Relaxed surfaces of Ti3O (P-31c)

Miller indices refer to the conventional cell with roughly a = 5.2 Å, c = 9.6 Å. A slab's termination, or an adsorbate's site, needn't be the most stable one. Unless it was free, the lattice is the bulk crystal's, which may come from another functional.

A (10-11) slab (12 O and 36 Ti atoms), relaxed in r2SCAN:
48
Lattice="5.1327 0 0 2.5664 10.4586 0 0 0 26.3787" pbc="T T F"
Ti 3.551 2.013 7.504
Ti 6.784 9.649 7.813
O 2.601 0.313 8.121
Ti 6.02 6.942 8.156
Ti 1.584 3.958 8.408
Ti 0.873 1.334 8.683
O 5.121 5.261 8.763
Ti 4.317 9.014 8.933
Ti 3.401 6.29 9.322
O 2.591 10.078 9.547
Ti 4.258 3.472 9.578
Ti 3.468 0.789 10.032
O 2.569 4.546 10.134
Ti 6.883 8.34 10.327
Ti 6.01 5.673 10.666
Ti 1.701 2.794 10.984
Ti 0.842 0.127 11.373
Ti 4.272 7.659 11.657
Ti 3.382 5.036 12.035
O 2.585 8.819 12.193
Ti 4.249 2.139 12.349
Ti 6.012 9.941 12.756
O 2.564 3.283 12.86
Ti 6.835 7.065 12.974
Ti 5.997 4.406 13.405
O 5.135 8.188 13.519
Ti 1.687 1.53 13.622
Ti 3.45 9.332 14.03
O 5.114 2.653 14.186
Ti 4.317 6.435 14.344
Ti 3.427 3.813 14.722
Ti 4.29 0.886 15.006
Ti 5.998 8.677 15.394
Ti 1.689 5.798 15.713
Ti 0.816 3.131 16.052
O 5.13 6.926 16.245
Ti 1.664 0.224 16.346
O 5.108 1.393 16.832
Ti 3.441 7.999 16.801
Ti 4.298 5.181 17.057
Ti 3.382 2.458 17.446
O 2.578 6.211 17.616
Ti 6.826 10.138 17.696
Ti 6.115 7.514 17.971
Ti 1.679 4.529 18.223
O 2.532 0.7 18.257
Ti 0.915 1.822 18.566
Ti 4.148 9.459 18.874

A (2-1-12) slab (20 O and 60 Ti atoms), relaxed in r2SCAN:
80
Lattice="8.8901 0 0 0 10.7689 0 0 0 25.9805" pbc="T T F"
O 5.904 6.101 7.538
O 8.856 6.124 7.564
Ti 5.792 4.34 8.246
Ti 0.037 4.38 8.303
Ti 4.415 9.797 8.348
Ti 7.409 9.824 8.342
Ti 2.95 4.289 8.437
Ti 1.461 9.78 8.416
Ti 7.369 6.958 8.502
Ti 1.411 6.879 8.646
Ti 4.458 6.862 8.622
Ti 3.016 1.472 8.78
Ti 8.849 1.474 8.762
Ti 5.902 1.416 8.9
O 1.453 5.023 9.629
O 4.448 5.03 9.632
O 0.001 10.372 9.67
O 2.94 10.368 9.661
Ti 5.911 8.533 10.431
Ti 1.441 3.077 10.498
Ti 4.448 3.119 10.536
Ti 7.405 3.156 10.498
Ti 2.984 8.47 10.492
Ti 8.819 8.451 10.464
Ti 2.949 5.718 10.903
Ti 5.913 5.729 10.944
Ti 1.478 0.276 10.976
Ti 4.365 0.29 10.99
Ti 7.472 0.314 10.981
Ti 0.029 5.697 10.99
O 0.011 3.794 11.877
O 5.92 3.821 11.864
O 4.445 9.155 11.877
O 7.387 9.166 11.864
Ti 5.895 1.893 12.707
Ti 4.41 7.26 12.737
Ti 0.031 1.896 12.754
Ti 2.962 1.862 12.802
Ti 1.485 7.24 12.806
Ti 7.41 7.278 12.752
Ti 1.48 4.474 13.229
Ti 4.48 4.493 13.244
Ti 7.405 4.512 13.174
Ti 5.928 9.891 13.178
Ti 8.86 9.856 13.226
Ti 2.996 9.859 13.274
O 1.503 2.587 14.117
O 4.445 2.597 14.104
O 2.97 7.931 14.116
O 8.879 7.958 14.103
Ti 1.418 0.669 15
Ti 4.525 0.693 14.991
Ti 7.412 0.707 15.005
Ti 2.977 6.023 15.036
Ti 8.861 6.055 14.99
Ti 5.941 6.034 15.078
Ti 4.442 8.634 15.445
Ti 2.979 3.219 15.549
Ti 0.071 3.302 15.516
Ti 5.906 3.283 15.488
Ti 1.485 8.596 15.483
Ti 7.449 8.675 15.483
O -0.001 1.38 16.31
O 5.95 1.384 16.32
O 4.442 6.723 16.349
O 7.437 6.729 16.352
Ti 2.988 10.336 17.08
Ti 0.041 10.278 17.219
Ti 5.875 10.28 17.2
Ti 7.479 4.874 17.334
Ti 4.432 4.891 17.359
Ti 1.521 4.794 17.479
Ti 5.94 7.463 17.544
Ti 1.481 1.929 17.639
Ti 4.475 1.955 17.632
Ti 7.429 1.972 17.565
Ti 3.098 7.412 17.734
Ti 8.853 7.372 17.678
O 0.034 5.628 18.416
O 2.986 5.652 18.442

A (11-23) slab (24 O and 72 Ti atoms), relaxed in r2SCAN with the first 40 atoms held:
96
Lattice="8.8901 0 0 -4.4451 12.2024 0 0 0 26.532" pbc="T T F"
Ti -1.455 6.6 11.218
Ti 1.484 6.568 11.178
Ti 4.416 6.597 11.214
O 0 5.075 11.332
O 2.963 5.075 11.332
Ti 7.435 3.549 11.446
Ti 4.416 3.552 11.45
Ti 1.484 3.581 11.486
Ti 0.029 1.306 12.21
Ti 2.961 1.277 12.174
Ti 5.9 1.309 12.213
O -2.963 11.985 12.328
O 0 11.985 12.328
Ti 1.455 10.46 12.442
Ti 4.474 10.463 12.445
Ti -1.484 10.492 12.481
Ti -2.961 8.187 13.169
Ti -0.029 8.217 13.205
Ti 2.99 8.219 13.209
O -1.482 6.694 13.323
O 4.445 6.694 13.323
Ti -0.029 5.171 13.441
Ti 2.99 5.168 13.437
Ti 5.929 5.2 13.477
Ti 1.455 2.928 14.204
Ti 4.474 2.925 14.201
Ti 7.406 2.896 14.165
O 0 1.402 14.319
O 5.927 1.402 14.319
Ti -2.99 12.079 14.433
Ti 0.029 12.082 14.436
Ti 2.961 12.111 14.472
Ti -1.455 9.839 15.2
Ti 1.484 9.807 15.16
Ti 4.416 9.836 15.196
O 0 8.313 15.314
O 2.963 8.313 15.314
Ti -1.455 6.788 15.428
Ti 4.416 6.79 15.432
Ti 1.484 6.82 15.468
O -0.067 1.462 7.393
O 3.066 1.451 7.398
Ti 1.495 0.421 7.526
Ti 4.485 0.219 7.595
Ti 7.4 0.242 7.585
O -2.986 8.684 8.197
O 0.007 8.677 8.2
Ti 1.431 10.149 8.305
Ti 4.51 10.201 8.323
Ti -1.479 10.19 8.389
Ti 1.476 7.233 8.554
Ti -1.486 7.313 8.556
Ti 4.418 7.254 8.558
O 4.461 3.45 9.255
O 7.4 3.47 9.264
Ti 3.045 4.938 9.285
Ti -0.079 4.97 9.287
Ti 3.028 1.934 9.391
Ti -0.039 1.967 9.384
Ti 5.922 4.964 9.402
Ti 5.939 2.015 9.474
Ti -2.999 11.907 10.21
Ti 0.055 11.893 10.231
Ti 2.952 11.891 10.193
Ti 0.028 8.85 10.443
Ti -2.982 8.857 10.428
O 1.498 10.372 10.366
O 4.43 10.393 10.37
Ti 2.967 8.884 10.49
Ti 0.006 4.52 16.2
Ti 2.958 4.499 16.162
Ti 5.904 4.544 16.215
O 1.492 3.004 16.289
O 4.436 3.006 16.292
Ti 0.044 1.479 16.407
Ti 2.963 1.488 16.448
Ti 5.897 1.488 16.409
Ti -2.968 8.426 17.244
Ti -2.948 11.362 17.218
Ti -0.01 11.433 17.203
Ti 3.008 11.468 17.217
Ti -0.063 8.433 17.371
Ti 3.024 8.464 17.374
O -1.474 9.922 17.386
O 4.44 9.943 17.394
Ti -1.486 6.073 18.087
Ti 1.471 6.138 18.092
Ti 4.411 6.139 18.09
Ti 1.396 3.172 18.341
Ti 4.512 3.156 18.347
Ti 7.412 3.183 18.305
O 0.007 4.696 18.445
O 5.893 4.692 18.446
Ti 5.914 0.862 19.04
Ti 0.01 0.959 19.052
Ti 2.94 0.966 19.053

A (10-12) slab (16 O and 48 Ti atoms), relaxed in r2SCAN:
64
Lattice="5.1327 0 0 0 12.9868 0 0 0 27.0611" pbc="T T F"
Ti 3.269 8.003 7.546
Ti 0.73 1.621 7.583
O 2.341 6.27 7.597
Ti 1.695 4.346 8.021
Ti 4.138 10.725 7.978
Ti 3.301 0.635 8.523
Ti 0.734 7.067 8.535
O 5.101 5.175 8.65
O 2.556 11.666 8.652
Ti 1.64 9.772 8.843
Ti 4.358 3.269 8.921
Ti 0.829 12.492 9.444
Ti 3.334 5.945 9.474
O 5.063 10.608 9.772
Ti 1.705 2.281 10.022
Ti 4.25 8.7 10.011
Ti 0.765 5.09 10.639
Ti 3.393 11.547 10.608
O 5.12 3.145 10.858
Ti 4.275 1.22 10.994
Ti 1.696 7.727 11.068
Ti 3.438 4.035 11.727
Ti 0.788 10.556 11.671
O 2.581 2.131 11.922
O 5.128 8.625 11.926
Ti 1.75 0.211 12.098
Ti 4.233 6.725 12.109
Ti 0.856 3.046 12.767
Ti 3.437 9.503 12.824
O 2.553 7.608 13.01
Ti 1.74 5.684 13.208
Ti 4.26 12.168 13.223
Ti 0.872 8.536 13.838
Ti 3.392 2.032 13.854
O 2.58 0.109 14.051
Ti 1.696 11.2 14.237
Ti 4.277 4.671 14.294
Ti 0.9 0.991 14.952
Ti 3.383 7.506 14.964
O 2.552 5.586 15.139
O 0.004 12.079 15.135
Ti 1.695 3.682 15.334
Ti 4.345 10.148 15.391
Ti 3.437 12.976 15.994
Ti 0.858 6.496 16.067
O 0.013 4.571 16.203
Ti 4.368 2.626 16.422
Ti 1.74 9.156 16.453
Ti 3.427 5.436 17.039
Ti 0.883 12.004 17.05
O 0.069 10.095 17.289
Ti 1.799 1.771 17.587
Ti 4.303 8.211 17.617
Ti 0.775 4.448 18.14
Ti 3.493 10.931 18.218
O 0.032 2.542 18.412
O 2.577 9.038 18.409
Ti 4.398 0.649 18.526
Ti 1.832 7.082 18.538
Ti 3.438 3.371 19.04
Ti 0.995 9.978 19.083
O 2.791 1.446 19.464
Ti 4.402 6.095 19.478
Ti 1.864 12.701 19.515

A (2-1-12) slab (20 O and 60 Ti atoms), relaxed in r2SCAN with the first 32 atoms held:
80
Lattice="8.8901 0 0 0 10.7689 0 0 0 25.0912" pbc="T T F"
O 1.482 5.019 10.973
O 4.445 5.019 10.973
O 0 10.403 10.973
O 2.963 10.403 10.973
Ti 1.455 3.108 11.862
Ti 4.474 3.106 11.866
Ti 7.406 3.084 11.907
Ti 2.99 8.493 11.862
Ti 5.929 8.468 11.907
Ti 8.861 8.49 11.866
Ti 1.484 0.346 12.295
Ti 4.416 0.324 12.336
Ti 7.435 0.322 12.34
Ti 0.029 5.708 12.336
Ti 2.961 5.73 12.295
Ti 5.9 5.706 12.34
O 0 3.795 13.229
O 5.927 3.795 13.229
O 4.445 9.18 13.229
O 7.408 9.18 13.229
Ti 0.029 1.883 14.122
Ti 5.9 1.885 14.118
Ti 4.416 7.267 14.122
Ti 7.435 7.269 14.118
Ti 2.961 1.861 14.163
Ti 1.484 7.245 14.163
Ti 1.455 4.483 14.596
Ti 4.474 4.485 14.592
Ti 7.406 4.507 14.551
Ti 2.99 9.867 14.596
Ti 5.929 9.892 14.551
Ti 8.861 9.869 14.592
Ti 2.984 0.187 7.448
Ti 8.882 0.248 7.427
Ti 1.461 5.571 7.448
Ti 4.453 5.632 7.427
Ti 5.918 0.227 7.506
Ti 7.417 5.611 7.506
Ti 4.371 2.703 7.836
Ti 0.075 8.088 7.836
Ti 7.47 2.722 7.876
Ti 5.865 8.107 7.876
Ti 1.478 2.643 7.951
Ti 2.967 8.028 7.951
O 7.403 0.83 8.742
O 5.932 6.215 8.742
O 4.449 0.839 8.752
O 8.886 6.223 8.752
Ti 0.023 4.332 9.628
Ti 5.886 4.309 9.584
Ti 2.963 4.377 9.598
Ti 4.422 9.716 9.628
Ti 7.449 9.693 9.584
Ti 1.482 9.762 9.598
Ti 3.018 1.55 10.071
Ti 5.932 1.521 10.051
Ti 8.83 1.53 10.079
Ti 1.427 6.934 10.071
Ti 4.505 6.914 10.079
Ti 7.403 6.906 10.051
O 1.464 2.529 15.447
O 2.981 7.913 15.447
O 4.496 2.541 15.49
O 8.839 7.925 15.49
Ti 4.537 0.681 16.442
Ti 8.798 6.065 16.442
Ti 1.511 0.682 16.468
Ti 2.934 6.067 16.468
Ti 6.192 3.088 16.6
Ti 2.951 3.262 16.615
Ti 7.143 8.472 16.6
Ti 1.494 8.646 16.615
Ti 7.465 0.542 16.704
Ti 5.87 5.927 16.704
Ti 0.171 3.136 16.89
Ti 4.274 8.52 16.89
O 0.089 1.378 17.607
O 5.937 1.438 17.554
O 4.356 6.763 17.607
O 7.398 6.822 17.554

A (0001) slab (16 O and 48 Ti atoms), relaxed in r2SCAN:
64
Lattice="5.1327 0 0 0 8.8901 0 0 0 33.634" pbc="T T F"
O 5.094 0.056 7.615
O 5.074 5.877 7.615
Ti 0.785 7.408 8.453
Ti 3.468 0.032 8.632
Ti 0.864 1.447 8.577
Ti 0.842 4.495 8.59
Ti 3.45 5.909 8.648
Ti 3.37 2.958 8.711
Ti 4.315 1.48 10.836
Ti 1.688 2.986 10.83
Ti 4.257 4.409 10.834
Ti 1.73 5.929 10.806
Ti 4.276 7.431 10.816
Ti 1.69 8.858 10.802
O 0 -0.001 12.077
O 5.13 2.965 12.097
O 2.561 4.447 12.087
O 2.569 7.406 12.071
Ti 0.825 1.48 13.34
Ti 3.438 2.993 13.349
Ti 0.867 4.42 13.345
Ti 3.388 5.933 13.336
Ti 0.875 7.433 13.328
Ti 3.433 8.859 13.331
Ti 1.699 0.026 15.559
Ti 4.259 1.453 15.564
Ti 1.741 2.959 15.566
Ti 4.261 4.474 15.567
Ti 1.694 5.899 15.56
Ti 4.314 7.406 15.559
O 2.565 1.48 16.818
O 2.564 4.444 16.819
O 0.002 5.925 16.816
O 0.003 8.889 16.815
Ti 3.438 0.029 18.067
Ti 0.872 1.454 18.074
Ti 3.385 2.961 18.075
Ti 0.868 4.471 18.075
Ti 3.441 5.898 18.07
Ti 0.826 7.404 18.068
Ti 4.311 1.488 20.298
Ti 1.691 2.988 20.306
Ti 4.266 4.414 20.303
Ti 1.741 5.925 20.294
Ti 4.261 7.438 20.285
Ti 1.699 8.865 20.289
O 0.005 0.002 21.547
O 2.569 7.41 21.537
O 5.13 2.961 21.563
O 2.566 4.444 21.557
Ti 0.837 1.484 22.828
Ti 3.423 2.986 22.818
Ti 0.876 4.413 22.832
Ti 3.384 5.925 22.798
Ti 0.879 7.431 22.804
Ti 3.442 8.854 22.8
Ti 4.329 7.403 24.923
Ti 1.724 0.05 25.044
Ti 4.249 1.464 24.986
Ti 4.231 4.477 25.002
Ti 1.702 5.892 25.057
Ti 1.781 2.963 25.181
O 2.625 1.432 26.019
O 2.605 4.501 26.019
